Relaxed point defects in Hf2Sb (I4/mmm)

Each is one defect in a periodic cell, named by the atoms that it adds and removes. Nearby atoms may have rearranged, and its site needn't be the most stable one. Unless it was free, the lattice is the bulk crystal's, which may come from another functional.

One Hf vacancy (Hf71Sb36), relaxed in PBEsol:
107
Lattice="12.1631 0 0 0 12.1631 0 -18.2446 -18.2446 15.5753" pbc="T T T"
Hf 1.935 0.27 0
Hf 10.228 0.27 0
Hf 4.203 2.027 0
Hf 7.96 2.027 0
Hf 1.935 3.784 0
Hf 10.228 3.784 0
Hf 6.082 4.216 0
Hf 0 5.984 0
Hf 3.918 6.074 0
Hf 8.245 6.074 0
Hf 1.942 8.109 0
Hf 6.082 8.109 0
Hf 10.221 8.109 0
Hf 3.918 10.144 0
Hf 8.245 10.144 0
Hf 0 10.234 0
Hf 6.082 12.001 0
Sb 4.056 -0.02 2.135
Sb 8.107 -0.02 2.135
Sb 0 0.118 2.147
Sb 0 3.937 2.147
Sb 4.056 4.074 2.135
Sb 8.107 4.074 2.135
Sb 3.993 8.109 2.138
Sb 8.17 8.109 2.138
Sb 0 8.109 2.16
Hf 6.082 -2.081 2.71
Hf -1.974 -1.969 2.749
Hf 1.974 -1.969 2.749
Hf 6.082 2.027 2.736
Hf -1.974 6.024 2.749
Hf 1.974 6.024 2.749
Hf 6.082 6.136 2.71
Hf -2.133 2.027 2.807
Hf 2.133 2.027 2.807
Hf -4.153 -4.054 4.992
Hf 0 -4.054 5.02
Hf 4.153 -4.054 4.992
Hf 0 -0.119 5.013
Hf -3.979 0.069 5
Hf 3.979 0.069 5
Hf -3.979 3.985 5
Hf 3.979 3.985 5
Hf 0 4.174 5.013
Sb -6.082 -6.185 5.603
Sb -2.075 -6.039 5.634
Sb 2.075 -6.039 5.634
Sb -2.075 -2.07 5.634
Sb 2.075 -2.07 5.634
Sb -6.082 -1.924 5.603
Sb -6.082 2.027 5.63
Sb -1.913 2.027 5.671
Sb 1.913 2.027 5.671
Hf -6.082 -4.054 7.664
Hf -6.082 -8.184 7.824
Hf -1.986 -8.068 7.785
Hf 1.986 -8.068 7.785
Hf -8.067 -6.122 7.79
Hf -4.096 -6.122 7.79
Hf 0 -6.006 7.752
Hf -2.097 -4.054 7.825
Hf 2.097 -4.054 7.825
Hf 0 -2.102 7.752
Hf -8.067 -1.987 7.79
Hf -4.096 -1.987 7.79
Hf -1.986 -0.041 7.785
Hf 1.986 -0.041 7.785
Hf -6.082 0.075 7.824
Hf -8.179 2.027 7.75
Hf -3.984 2.027 7.75
Hf 0 2.027 7.911
Sb -8.157 -8.151 9.941
Sb -4.006 -8.151 9.941
Sb -7.995 -4.054 9.905
Sb -4.168 -4.054 9.905
Sb 0 -4.054 9.946
Sb -8.157 0.042 9.941
Sb -4.006 0.042 9.941
Sb 0 -8.005 9.973
Sb 0 -0.104 9.973
Hf -10.234 -10.136 10.583
Hf -6.082 -10.136 10.556
Hf -1.929 -10.136 10.583
Hf -6.082 -6.201 10.563
Hf -10.061 -6.012 10.575
Hf -2.103 -6.012 10.575
Hf -10.061 -2.097 10.575
Hf -2.103 -2.097 10.575
Hf -6.082 -1.908 10.563
Hf -8.055 -12.221 12.826
Hf -4.108 -12.221 12.826
Hf -8.055 -8.051 12.826
Hf -4.108 -8.051 12.826
Hf -12.163 -4.054 12.839
Hf -8.215 -4.054 12.768
Hf -3.948 -4.054 12.768
Hf -12.163 -12.109 12.865
Hf -12.163 -8.163 12.865
Sb -6.082 -14.308 13.428
Sb -14.188 -14.17 13.44
Sb -10.138 -14.17 13.44
Sb -14.251 -10.136 13.437
Sb -10.075 -10.136 13.437
Sb -6.082 -10.136 13.415
Sb -14.188 -6.102 13.44
Sb -10.138 -6.102 13.44
Sb -6.082 -5.964 13.428
